Relaxed surfaces of Sr5Ta6O20 (Cm)

Miller indices refer to the conventional cell with roughly a = 38.6 Å, b = 3.9 Å, c = 5.6 Å, beta = 98.4°. A slab's termination, or an adsorbate's site, needn't be the most stable one. Unless it was free, the lattice is the bulk crystal's, which may come from another functional.

A (100) slab (20 O, 5 Sr and 6 Ta atoms), relaxed in r2SCAN+rVV10 with the first 16 atoms held:
31
Lattice="3.9279 0 0 0 5.6876 0 0 0 32.6309" pbc="T T F"
O 1.964 2.557 11.931
Sr 1.964 5.599 12.552
O 0 4.036 13.237
O 0 1.432 13.629
Ta 0 2.877 14.839
O 1.964 3.02 15.06
O 0 1.622 16.421
O 0 4.358 16.359
Ta 0 0.096 17.62
Sr 1.964 2.947 17.697
O 1.964 0.12 17.816
O 0 1.56 19.069
O 0 4.4 19.098
O 1.964 2.97 20.367
Sr 1.964 0.081 20.59
Ta 0 2.941 20.629
O 0 4.453 7.674
O 0 1.566 8.23
Sr 1.964 3.042 8.26
Ta 0 5.634 9.068
O 1.964 5.473 9.434
O 0 3.719 10.287
O 0 0.788 11.089
Ta 0 2.578 11.704
O 0 1.437 21.78
O 0 4.334 21.917
O 1.964 0.11 23.202
Ta 0 0.194 23.566
Sr 1.964 3.133 24.272
O 0 1.691 24.607
O 0 4.514 24.779

A (11-1) slab (80 O, 20 Sr and 24 Ta atoms), relaxed in r2SCAN+rVV10 with the first 46 atoms held:
124
Lattice="6.9121 0 0 3.4388 19.1549 0 0 0 28.9185" pbc="T T F"
O 1.895 0.412 12.136
O 2.419 2.962 12.5
O 2.416 11.079 12.502
O 5.866 16.623 12.502
O 2.576 5.753 12.61
O 2.525 8.401 12.576
O 2.595 13.915 12.628
Ta 3.377 1.072 13.16
O 3.388 17.94 13.178
Sr 6.965 1.884 13.251
Ta 3.608 4.171 13.322
O 7.097 12.504 13.349
O 7.136 7.148 13.373
Sr 7.104 9.922 13.353
Ta 3.661 9.961 13.362
O 7.747 18.789 13.802
O 4.562 2.568 13.979
O 4.827 5.691 14.164
O 4.862 8.429 14.19
O 4.84 11.181 14.177
O 8.34 16.186 14.21
O 5.024 14.203 14.305
O 2.23 1.262 14.754
Ta 9.285 17.663 14.864
O 2.61 4.391 15.019
Sr 2.55 7.027 14.979
Ta 6.001 6.951 14.975
O 2.57 9.698 14.994
Ta 6.061 12.841 15.021
Sr 6.026 16.457 14.999
Sr 2.67 14.262 15.066
O 6.575 0.41 15.368
O 7.099 2.96 15.732
O 7.096 11.077 15.734
O 3.634 16.621 15.734
O 7.256 5.751 15.842
O 7.205 8.399 15.808
O 7.275 13.913 15.86
Ta 1.144 1.07 16.392
O 8.068 17.938 16.41
Sr 4.733 1.882 16.483
Ta 1.376 4.169 16.554
O 4.904 7.146 16.605
Sr 4.872 9.92 16.585
Ta 8.341 9.959 16.594
O 4.865 12.502 16.581
O 2.958 7.425 7.255
O 5.855 17.381 7.297
O 2.664 12.998 7.448
Sr 7.593 6.597 8.22
O 4.661 0.122 8.573
Sr 3.859 16.673 8.611
Ta 7.089 17.665 8.578
O 7.31 4.007 8.715
Ta 3.692 6.781 8.749
O 7.298 9.282 8.679
Sr 7.513 13.825 8.65
O 8.264 16.207 8.671
Ta 3.871 12.72 8.761
O 2.755 5.208 8.881
O 5.367 5.755 8.855
O 4.998 14.192 8.889
O 4.793 11.072 8.96
O 4.786 2.778 9.263
O 4.75 8.328 9.556
Ta 5.964 4.211 9.913
Ta 5.635 1.122 10.022
Sr 2.364 3.203 10.013
Ta 6.103 9.757 9.962
O 2.35 7.382 10.115
O 6.016 17.609 10.07
Sr 2.555 9.822 10.176
O 2.691 12.691 10.196
O 3.429 18.861 10.185
O 7.214 11.222 10.726
O 6.823 2.473 10.772
O 7.136 5.621 10.94
O 3.661 16.272 10.93
O 7.271 14.103 11
O 7.022 8.478 11.184
O 4.561 0.965 11.476
O 4.703 4.419 11.63
O 4.768 9.838 11.733
Ta 4.607 17.739 11.733
Ta 1.336 6.962 11.768
Sr 4.868 7.096 11.905
Ta 8.284 12.759 11.887
Sr 4.909 14.328 11.887
Sr 8.263 16.294 11.865
O 5.511 18.759 16.924
O 2.34 2.638 17.113
O 2.616 8.422 17.297
O 6.171 16.116 17.349
O 2.581 5.693 17.435
O 2.659 11.091 17.392
O 2.782 14.302 17.428
O 6.981 1.361 17.976
Sr 7.177 7.053 18.122
O 7.257 4.559 18.236
Ta 7.088 17.57 18.173
O 7.208 9.801 18.274
Ta 3.736 13.003 18.315
Ta 3.545 6.998 18.399
Sr 3.907 16.497 18.413
O 4.279 0.361 18.517
O 4.653 3.068 18.511
Sr 7.39 14.309 18.453
O 8.377 16.51 18.953
O 4.93 14.092 19.134
O 4.925 8.449 19.185
Ta 5.794 4.154 19.322
O 4.766 11.27 19.328
O 4.922 5.864 19.365
O 2.334 12.607 19.525
O 5.758 17.74 19.48
O 2.295 7.402 19.646
Ta 5.96 9.93 19.679
Sr 1.895 0.821 19.947
Ta 5.366 1.177 19.881
Sr 2.376 10.304 19.958
O 9.993 19.144 20.504
O 6.368 2.957 20.582
O 4.008 1.358 21.044
O 7.051 9.997 21.1

A (310) slab (60 O, 15 Sr and 18 Ta atoms), relaxed in r2SCAN+rVV10 with the first 35 atoms held:
93
Lattice="5.6876 0 0 2.8228 20.0406 0 0 0 26.6811" pbc="T T F"
O 5.473 15.418 11.301
O 1.535 2.556 11.454
O 4.487 2.615 11.472
O 2.937 9.645 11.58
Ta 2.961 3.761 11.825
O 2.557 17.786 12.03
Sr 5.957 11.326 12.097
Sr 5.599 18.38 12.212
O 4.425 5.145 12.251
O 1.577 5.173 12.259
Ta 5.806 6.637 12.71
O 4.448 13.165 12.663
O 7.129 13.581 12.791
O 0.197 0.736 12.949
O 4.292 7.705 13.038
O 1.551 7.804 13.069
Ta 5.597 14.576 13.097
O 3.727 15.653 13.428
Ta 3.034 9.391 13.557
Sr 5.811 3.256 13.725
O 6.482 16.395 13.656
O 2.984 3.371 13.76
O 4.51 10.416 13.872
Ta 2.595 17.027 13.851
O 1.774 10.692 13.957
O 4.036 18.457 14.291
O 7.119 18.832 14.406
O 5.835 5.809 14.51
Sr 2.946 6.022 14.575
Sr 2.992 12.847 14.62
Ta 2.877 19.989 14.762
O 5.473 14.263 15.055
O 1.535 1.401 15.209
O 4.487 1.46 15.227
O 2.937 8.49 15.334
O 2.822 4.151 6.904
O 2.572 11.066 7.876
Ta 3.034 5.361 8.144
O 4.752 6.141 8.224
O 1.633 6.604 8.296
O 8.2 19.128 8.304
Sr 6.174 12.526 8.369
Sr 5.736 19.792 8.702
O 4.56 14.403 8.754
Ta 5.795 7.786 9.029
O 4.217 8.755 9.146
O 7.169 14.76 9.079
O 5.881 1.928 9.303
O 1.376 9.045 9.4
Ta 5.64 15.702 9.475
O 3.961 16.976 9.453
Ta 2.992 10.594 9.571
O 6.524 17.535 9.647
O 2.956 4.536 9.872
O 4.545 11.561 9.935
Ta 2.667 18.235 9.873
Sr 5.828 4.224 9.97
O 1.791 11.859 10.296
O 4.093 19.607 10.554
O 5.796 6.938 10.7
Sr 3.071 13.867 10.726
O 7.106 19.928 10.692
Ta 5.748 1.085 10.932
Sr 2.908 7.355 10.901
Ta 2.957 2.56 15.647
Sr 5.437 16.969 15.824
O 1.561 4.063 15.927
Sr 5.99 10.133 15.916
O 2.618 16.65 15.904
O 4.376 4.087 16.005
O 4.446 11.962 16.319
Ta 5.835 5.369 16.612
O 7.198 12.335 16.65
O 3.076 19.595 16.721
O 1.666 6.556 16.992
Ta 5.609 13.258 17.036
O 4.329 6.54 17.122
Ta 3.058 8.198 17.171
O 3.783 14.498 17.372
O 2.907 2.356 17.522
Ta 2.529 15.775 17.545
Sr 5.876 2.025 17.571
O 6.505 15.128 17.571
O 6.209 18.385 17.639
O 4.425 9.301 17.657
O 1.778 9.306 17.853
Sr 2.953 4.661 18.142
O 5.928 4.447 18.241
Ta 7.848 18.881 18.199
Sr 3.182 11.411 18.272
O 5.3 12.692 18.735
O 2.953 17.171 18.772
O 5.037 0.31 19.229

A (11-1) slab (80 O, 20 Sr and 24 Ta atoms), relaxed in r2SCAN+rVV10 with the first 39 atoms held:
124
Lattice="6.9121 0 0 3.4388 19.1549 0 0 0 28.4563" pbc="T T F"
O 9.979 18.791 12.234
O 6.794 2.57 12.411
O 7.059 5.693 12.596
O 7.094 8.431 12.622
O 7.072 11.183 12.609
O 3.66 16.188 12.642
O 7.256 14.205 12.738
O 4.462 1.264 13.187
Ta 4.605 17.665 13.296
Ta 1.321 6.953 13.408
Sr 4.782 7.029 13.411
O 4.802 9.7 13.427
Sr 8.258 16.459 13.431
O 4.842 4.393 13.452
Ta 8.293 12.843 13.453
Sr 4.902 14.264 13.499
O 1.895 0.412 13.8
O 2.419 2.962 14.164
O 2.525 8.401 14.241
O 2.416 11.079 14.167
O 5.866 16.623 14.166
O 2.576 5.753 14.274
O 2.595 13.915 14.292
Ta 3.377 1.072 14.824
O 3.388 17.94 14.842
Sr 6.965 1.884 14.916
Ta 3.608 4.171 14.986
O 7.136 7.148 15.037
Sr 7.104 9.922 15.017
Ta 3.661 9.961 15.026
O 7.097 12.504 15.014
O 7.747 18.789 15.466
O 4.562 2.568 15.644
O 4.827 5.691 15.829
O 4.84 11.181 15.841
O 4.862 8.429 15.854
O 8.34 16.186 15.875
O 5.024 14.203 15.97
O 2.23 1.262 16.419
O 7.232 9.981 7.299
O 7.451 3.108 7.498
O 2.009 0.334 7.725
O 7.28 6.007 8.072
Sr 4.303 1.119 8.432
Sr 4.99 10.23 8.394
Ta 1.008 1.579 8.527
Ta 1.206 4.593 8.688
Ta 8.273 9.813 8.745
O 7.986 18.013 8.676
O 4.833 7.614 8.78
O 5.053 12.546 8.913
O 2.626 11.105 9.074
O 2.839 5.425 9.169
O 2.201 8.192 9.194
O 5.815 16.224 9.341
O 2.299 2.518 9.416
O 9.39 14.063 9.411
O 6.577 1.077 9.759
Ta 3.689 6.99 10.037
O 6.983 9.797 10.114
Sr 6.954 14.104 10.11
Ta 6.919 17.48 10.109
Ta 3.665 12.866 10.157
Sr 3.517 16.229 10.191
O 7.207 4.399 10.291
Sr 6.911 7.107 10.29
O 4.042 0.368 10.711
O 4.724 2.934 10.928
O 4.872 5.741 10.995
O 4.59 11.049 11.016
O 8.062 16.356 10.984
O 4.677 14.081 11.102
O 4.713 8.382 11.188
Ta 5.562 1.06 11.625
O 5.552 17.945 11.556
O 2.397 7.14 11.715
Sr 2.345 1.997 11.85
Ta 5.812 4.187 11.807
Ta 5.849 9.973 11.846
O 2.377 12.425 11.773
Sr 2.477 9.916 11.934
O 2.37 4.381 16.478
Sr 2.504 7.111 16.487
Ta 9.303 17.713 16.492
Ta 6.027 6.886 16.693
O 2.62 9.705 16.699
Ta 6.087 12.854 16.654
Sr 5.982 16.542 16.652
Sr 2.626 14.327 16.8
O 6.609 0.44 16.97
O 7.189 8.484 17.267
O 3.6 16.616 17.41
O 7.185 11.154 17.537
O 7.291 5.8 17.597
O 7.12 14.013 17.646
O 7.155 2.999 17.878
Sr 4.893 9.766 18.11
O 4.675 12.49 18.085
O 8.155 17.979 18.102
Ta 1.174 1.03 18.184
Ta 1.724 4.129 18.265
O 4.923 7.238 18.315
Ta 8.207 9.778 18.411
O 5.569 18.569 18.419
O 3.729 4.881 18.488
Sr 4.834 1.597 18.589
O 2.473 2.465 18.863
O 2.379 7.96 18.994
O 2.776 10.78 19.403
Ta 3.461 6.396 19.535
O 9.391 13.851 19.453
O 6.94 0.726 19.6
O 6.965 9.455 19.719
Ta 3.669 12.501 19.655
Ta 7.09 17.705 19.71
Sr 3.563 17.385 19.81
O 1.726 5.353 19.858
O 5.707 16.362 19.903
Sr 6.835 7 19.997
Sr 7.017 14.377 20.155
O 8.324 16.507 20.451
O 3.829 0.114 20.567
O 4.58 6.488 20.939
O 4.926 12.866 20.892

A (110) slab (60 O, 15 Sr and 18 Ta atoms), relaxed in r2SCAN+rVV10 with the first 33 atoms held:
93
Lattice="5.6876 0 0 2.8228 19.2554 0 0 0 26.8665" pbc="T T F"
Sr 2.777 1.476 11.352
O 5.885 3.971 11.607
Sr 5.811 6.594 11.876
O 2.984 6.713 11.889
O 5.835 9.251 12.149
Sr 2.946 9.473 12.172
O 2.937 12.041 12.435
Sr 5.957 13.791 12.614
O 4.448 15.705 12.81
O 7.129 16.138 12.855
Ta 5.597 17.174 12.961
O 3.727 18.294 13.076
Ta 5.46 0.469 13.223
O 6.482 19.066 13.155
O 1.213 1.957 13.375
O 4.297 2.348 13.415
Ta 5.741 3.552 13.539
O 1.535 5.064 13.694
O 4.487 5.125 13.7
Ta 2.961 6.318 13.822
O 1.577 7.788 13.973
O 4.425 7.759 13.97
Ta 5.806 9.311 14.129
O 4.292 10.423 14.243
O 1.551 10.526 14.254
Ta 3.034 12.177 14.423
O 4.51 13.244 14.532
O 7.462 13.532 14.562
Sr 2.992 15.774 14.792
O 5.473 17.248 14.943
O 5.422 0.458 15.196
Sr 2.777 1.076 15.259
O 5.885 3.571 15.515
O 5.765 4.522 7.728
Sr 5.71 6.941 7.994
O 3.018 7.311 7.989
O 5.893 9.546 8.21
Sr 2.847 9.891 8.348
O 2.78 12.423 8.516
O 4.586 16.311 8.627
O 6.957 19.177 8.691
Sr 6.054 14.271 8.751
O 7.141 16.44 9.118
O 4.174 19.052 9.068
Ta 5.733 17.643 9.175
Ta 5.587 0.939 9.402
Ta 5.714 4.006 9.448
O 1.224 2.429 9.483
O 4.393 2.559 9.487
O 4.355 5.459 9.84
O 1.401 5.608 9.777
Ta 2.934 6.758 9.776
O 4.53 8.086 10.129
Ta 5.798 9.686 10.082
O 1.683 8.3 10.17
O 4.234 10.791 10.292
O 7.187 10.959 10.376
Ta 3.007 12.54 10.357
O 4.476 13.715 10.503
O 7.426 13.905 10.671
Sr 3.121 15.964 10.745
O 5.477 17.72 11.044
O 5.384 0.686 11.246
Sr 5.804 6.209 15.729
O 2.918 6.262 15.9
Sr 2.957 9.037 16.041
O 5.785 8.842 16.167
O 2.929 11.555 16.381
Sr 6.002 13.37 16.59
O 4.456 15.252 16.656
O 7.174 15.665 16.887
Ta 5.613 16.73 16.898
O 3.895 18.088 16.954
O 6.533 18.602 17.087
Ta 5.453 0.116 17.263
Ta 5.805 3.227 17.313
O 1.27 1.691 17.406
O 4.39 1.995 17.385
Ta 2.961 5.939 17.721
O 4.462 4.702 17.751
O 1.598 4.538 17.877
O 1.458 7.252 18.037
O 4.301 7.352 18.018
Ta 5.829 8.813 18.033
Ta 3.081 11.639 18.239
O 1.584 9.969 18.296
O 4.422 12.85 18.446
O 4.413 10.006 18.463
Sr 3.186 15.117 18.604
O 7.485 12.858 18.678
O 5.257 16.774 18.785
O 5.553 0.032 19.122
Sr 5.242 19.155 19.059

A (80-1) slab (60 O, 15 Sr and 18 Ta atoms), relaxed in r2SCAN+rVV10 with the first 34 atoms held:
93
Lattice="3.9279 0 0 1.964 27.6107 0 0 0 26.9294" pbc="T T F"
Sr 3.928 2.198 11.338
Sr 3.928 26.325 11.646
O 1.964 21.655 11.828
O 3.928 23.51 12.3
O 1.964 1.155 12.424
Sr 3.928 7.378 12.375
O 3.928 19.795 12.438
O 1.964 5.606 12.476
O 1.964 9.399 12.5
Sr 3.928 11.418 12.501
O 1.964 13.257 12.501
O 1.964 17.824 12.523
Ta 1.964 19.9 12.601
Ta 1.964 23.613 12.584
O 1.964 25.464 12.851
Sr 3.928 17.173 14.101
Ta 1.964 1.192 14.279
Ta 1.964 5.291 14.331
O 1.964 3.412 14.446
O 3.928 9.275 14.4
O 1.964 11.329 14.443
O 1.964 15.331 14.38
O 1.964 20.082 14.422
O 1.964 23.232 14.397
O 3.928 1.497 14.455
O 3.928 5.452 14.54
O 1.964 7.368 14.497
Ta 1.964 9.427 14.525
O 3.928 13.194 14.451
Ta 1.964 13.451 14.511
O 3.928 26.996 14.53
Sr 1.964 25.712 15.284
Sr 3.928 22.228 15.592
O 1.964 17.559 15.774
O 3.928 1.641 7.731
Sr 1.964 2.843 7.917
O 1.964 25.828 7.855
O 1.964 5.243 8.351
O 1.964 9.828 8.486
Sr 3.928 11.52 8.63
O 1.964 13.306 8.598
O 1.964 17.035 8.63
O 3.928 24.034 8.576
Ta 1.964 27.53 8.606
O 1.964 0.142 8.669
Sr 3.928 15.602 8.718
O 1.964 22.149 8.774
Ta 1.964 23.999 8.791
Sr 3.928 21.247 10.032
Ta 1.964 5.363 10.129
Ta 1.964 9.372 10.253
O 1.964 3.433 10.372
O 1.964 19.439 10.395
O 1.964 7.45 10.524
O 3.928 13.251 10.507
Ta 1.964 13.506 10.544
O 3.928 17.263 10.549
Ta 1.964 17.568 10.452
O 1.964 27.556 10.494
O 3.928 5.492 10.55
O 3.928 9.47 10.566
O 1.964 15.347 10.602
O 1.964 24.403 10.582
O 1.964 11.356 10.656
Sr 3.928 3.228 16.287
O 3.928 19.528 16.275
Sr 3.928 7.371 16.449
O 3.928 15.634 16.374
O 1.964 1.528 16.489
O 1.964 5.28 16.522
O 1.964 13.61 16.451
Ta 1.964 15.773 16.525
O 1.964 9.178 16.562
Ta 1.964 19.531 16.569
O 3.928 24.7 16.606
O 1.964 21.497 16.809
Sr 3.928 13.56 17.968
Ta 1.964 1.286 18.307
O 1.964 15.327 18.312
Ta 1.964 5.293 18.374
Ta 1.964 9.45 18.409
O 1.964 19.411 18.388
Ta 3.928 24.971 18.401
O 3.928 1.485 18.519
O 3.928 5.288 18.529
O 1.964 7.209 18.526
O 1.964 3.355 18.612
O 1.964 25.147 18.615
O 3.928 27.064 18.636
O 3.928 9.159 18.662
O 1.964 11.22 18.659
Sr 1.964 21.721 19.06
O 3.928 23.243 19.15

A (60-1) slab (60 O, 15 Sr and 18 Ta atoms), relaxed in r2SCAN+rVV10 with the first 35 atoms held:
93
Lattice="3.9279 0 0 1.964 23.8432 0 0 0 29.0257" pbc="T T F"
O 3.928 19.516 12.142
Sr 1.964 12.222 12.187
O 1.964 6.526 12.269
Sr 3.928 3.604 12.434
Sr 1.964 17.502 12.353
O 3.928 15.772 12.746
O 1.964 1.834 13.014
Sr 3.928 8.837 13.067
O 3.928 11.373 13.431
O 1.964 23.582 13.438
Ta 1.964 0.001 13.454
O 3.928 21.741 13.739
O 1.964 4.262 14.02
O 1.964 19.708 14.036
Ta 3.928 19.879 14.134
O 3.928 6.169 14.178
Ta 1.964 6.318 14.442
O 1.964 8.188 14.399
O 3.928 17.844 14.447
Ta 3.928 15.768 14.627
O 1.964 15.961 14.807
O 3.928 2.528 14.929
Ta 1.964 2.659 15.073
O 3.928 13.934 15.051
O 1.964 0.599 15.339
Ta 3.928 11.717 15.254
O 1.964 12.046 15.378
O 3.928 9.976 15.801
O 3.928 19.934 16.074
O 1.964 6.242 16.293
Sr 1.964 18.121 16.378
O 3.928 16.129 16.711
O 1.964 3.139 16.839
Sr 1.964 8.835 16.756
Sr 1.964 14.115 16.922
O 1.964 9.181 7.735
Sr 3.928 7.78 7.957
Sr 1.964 20.67 8.083
O 3.928 19.2 8.186
O 1.964 5.006 8.455
Sr 3.928 12.535 8.695
O 3.928 3.025 8.781
O 3.928 14.857 8.834
O 1.964 1.172 8.854
Ta 1.964 3.252 9.034
O 1.964 23.044 9.182
O 1.964 11.641 9.514
O 3.928 9.62 9.56
O 3.928 21.347 9.552
Ta 3.928 23.323 9.601
O 1.964 7.565 9.658
Ta 1.964 9.762 9.674
Ta 3.928 19.086 10.056
O 1.964 19.46 10.223
O 3.928 5.636 10.517
Ta 1.964 5.964 10.536
O 3.928 17.336 10.467
Ta 3.928 15.119 10.635
O 1.964 3.721 10.824
O 1.964 15.444 10.88
O 3.928 13.308 11.046
O 3.928 23.361 11.432
O 1.964 9.681 11.564
Sr 1.964 21.421 11.983
O 3.928 12.326 17.244
Sr 3.928 0.837 17.307
Sr 3.928 5.286 17.472
O 3.928 22.539 17.703
O 1.964 20.367 17.876
O 3.928 7.757 18.053
Ta 3.928 20.284 18.112
O 3.928 18.458 18.365
O 1.964 16.498 18.602
O 3.928 14.458 18.736
Ta 3.928 16.358 18.844
O 1.964 1.076 18.897
O 3.928 2.971 18.881
O 1.964 4.966 18.977
O 1.964 12.592 19.134
Ta 3.928 12.313 19.234
Ta 1.964 3.103 19.352
O 3.928 10.402 19.547
Ta 3.928 23.007 19.464
Ta 3.928 8.486 19.743
O 1.964 8.469 19.845
O 1.964 23.213 19.788
O 3.928 21.12 19.852
O 3.928 16.247 20.67
Sr 1.964 14.515 20.884
O 3.928 13.041 20.972
O 1.964 3.348 21.117
O 3.928 7.139 21.115
Sr 1.964 5.886 21.188

A (110) slab (60 O, 15 Sr and 18 Ta atoms), relaxed in r2SCAN+rVV10 with the first 34 atoms held:
93
Lattice="5.6876 0 0 2.8228 19.2554 0 0 0 26.8695" pbc="T T F"
O 5.473 17.649 11.355
O 5.422 0.859 11.607
Sr 2.777 1.476 11.671
O 5.885 3.971 11.927
Sr 5.811 6.594 12.195
O 2.984 6.713 12.208
O 5.835 9.251 12.468
Sr 2.946 9.473 12.491
O 2.937 12.041 12.754
Sr 5.957 13.791 12.933
O 4.448 15.705 13.13
O 7.129 16.138 13.174
Ta 5.597 17.174 13.28
O 3.727 18.294 13.395
Ta 5.46 0.469 13.542
O 6.482 19.066 13.474
O 1.213 1.957 13.694
O 4.297 2.348 13.734
Ta 5.741 3.552 13.858
O 1.535 5.064 14.013
O 4.487 5.125 14.019
Ta 2.961 6.318 14.141
O 1.577 7.788 14.292
O 4.425 7.759 14.289
Ta 5.806 9.311 14.448
O 4.292 10.423 14.562
O 1.551 10.526 14.573
Ta 3.034 12.177 14.742
O 4.51 13.244 14.852
O 7.462 13.532 14.881
Sr 2.992 15.774 15.111
O 5.473 17.248 15.262
O 5.422 0.458 15.515
Sr 2.777 1.076 15.578
O 5.332 1.471 7.702
Sr 2.924 2.178 8.019
O 5.838 4.495 8.065
O 2.948 7.286 8.298
Sr 5.868 6.969 8.356
O 5.819 9.545 8.536
Sr 2.997 9.906 8.691
O 2.863 12.401 8.848
O 4.493 16.215 9.049
Sr 5.986 14.281 9.071
O 3.99 18.895 9.224
O 7.108 16.541 9.277
O 3.72 0.163 9.373
Ta 5.544 0.946 9.435
Ta 5.62 17.608 9.513
O 1.264 2.416 9.798
Ta 5.764 4.027 9.834
O 4.307 2.758 9.889
O 1.62 5.408 10.094
O 4.565 5.657 10.138
Ta 2.964 6.773 10.106
O 1.414 8.062 10.442
Ta 5.818 9.699 10.415
O 4.259 8.309 10.467
O 4.403 10.947 10.649
O 1.667 10.798 10.662
Ta 3.039 12.565 10.696
O 4.444 13.785 10.858
O 7.387 13.884 10.951
Sr 3.022 16.002 11.102
O 5.871 3.7 15.907
Sr 5.818 6.243 16.028
O 2.927 6.258 16.217
Sr 2.952 9.051 16.383
O 5.854 8.861 16.473
O 2.913 11.55 16.682
Sr 5.956 13.49 16.92
O 4.426 15.377 16.966
O 4.252 2.022 17.299
O 7.138 15.686 17.257
O 4.275 18.561 17.289
Ta 5.586 0.286 17.384
Ta 5.613 16.819 17.388
Ta 5.537 3.341 17.713
O 7.05 18.413 17.806
O 1.446 4.691 18.043
Ta 2.871 5.977 18.059
O 4.41 7.304 18.217
O 0.832 1.834 18.319
Ta 5.799 8.841 18.344
O 4.26 4.621 18.406
O 1.559 7.346 18.444
Ta 3.015 11.66 18.543
O 1.539 10.018 18.645
O 4.356 9.978 18.716
O 4.383 12.835 18.766
O 7.431 12.89 18.941
Sr 3.166 15.122 18.95
O 5.096 16.638 19.128

A (310) slab (60 O, 15 Sr and 18 Ta atoms), relaxed in r2SCAN+rVV10 with the first 36 atoms held:
93
Lattice="5.6876 0 0 2.8228 20.0406 0 0 0 26.6715" pbc="T T F"
O 2.557 17.786 11.233
Sr 5.957 11.326 11.301
Sr 5.599 18.38 11.416
O 4.425 5.145 11.454
O 1.577 5.173 11.463
Ta 5.806 6.637 11.913
O 4.448 13.165 11.866
O 7.129 13.581 11.994
O 0.197 0.736 12.153
O 4.292 7.705 12.242
O 1.551 7.804 12.272
Ta 5.597 14.576 12.3
O 3.727 15.653 12.631
Ta 3.034 9.391 12.76
Sr 5.811 3.256 12.928
O 6.482 16.395 12.86
O 2.984 3.371 12.963
O 4.51 10.416 13.076
Ta 2.595 17.027 13.054
O 1.774 10.692 13.16
O 4.036 18.457 13.494
O 7.119 18.832 13.609
O 5.835 5.809 13.713
Sr 2.946 6.022 13.779
Sr 2.992 12.847 13.823
Ta 2.877 19.989 13.965
O 5.473 14.263 14.259
O 1.535 1.401 14.412
O 4.487 1.46 14.43
O 2.937 8.49 14.538
Ta 2.961 2.606 14.783
O 2.557 16.631 14.987
Sr 5.957 10.171 15.055
O 1.577 4.018 15.217
O 4.425 3.99 15.209
Sr 5.599 17.225 15.17
O 5.938 6.405 7.382
O 5.835 14.707 7.743
O 7.096 17.669 8.018
O 1.491 9.183 8.147
Ta 5.771 7.953 8.261
O 5.683 1.855 8.431
O 4.014 8.565 8.354
Sr 5.77 4.168 8.813
Ta 6.052 16.112 8.766
O 4.414 17.195 8.783
Ta 2.952 10.33 9.101
O 3.037 4.566 9.198
O 4.512 11.242 9.205
Ta 2.75 17.96 9.324
O 1.865 11.753 9.429
O 7.819 15.981 9.615
Sr 3.207 13.849 9.838
O 4.021 19.544 9.754
O 7.19 19.642 9.819
Ta 5.667 0.98 10.008
O 5.912 7.186 9.987
Sr 2.959 6.889 10.076
O 5.385 15.413 10.533
O 1.44 2.569 10.612
O 4.397 2.49 10.748
Ta 2.932 3.675 10.833
O 2.85 9.522 10.805
O 4.452 11.986 15.569
Ta 5.81 5.433 15.653
O 7.165 12.39 15.834
O 1.51 6.703 16.034
Ta 5.604 13.405 16.046
O 3.204 19.774 16.002
O 4.367 6.622 16.073
O 3.787 14.616 16.398
Sr 5.825 2.274 16.548
Ta 3.012 8.221 16.538
O 6.475 15.241 16.641
O 2.884 2.127 16.839
Ta 2.564 15.903 16.893
O 4.452 9.318 17.009
O 1.671 9.434 17.031
O 4.134 17.387 17.318
Sr 3.141 11.646 17.438
O 7.231 17.86 17.431
O 5.878 4.709 17.471
Sr 2.924 4.873 17.565
Ta 3.051 18.924 17.6
O 5.269 13.093 17.943
Sr 5.923 7.668 18.05
O 2.883 7.215 18.208
O 4.8 0.49 18.372
Ta 3.049 1.164 18.461
O 4.506 19.916 18.647
Sr 5.207 15.344 18.686
O 2.678 15.559 18.737
O 2.936 2.56 19.547
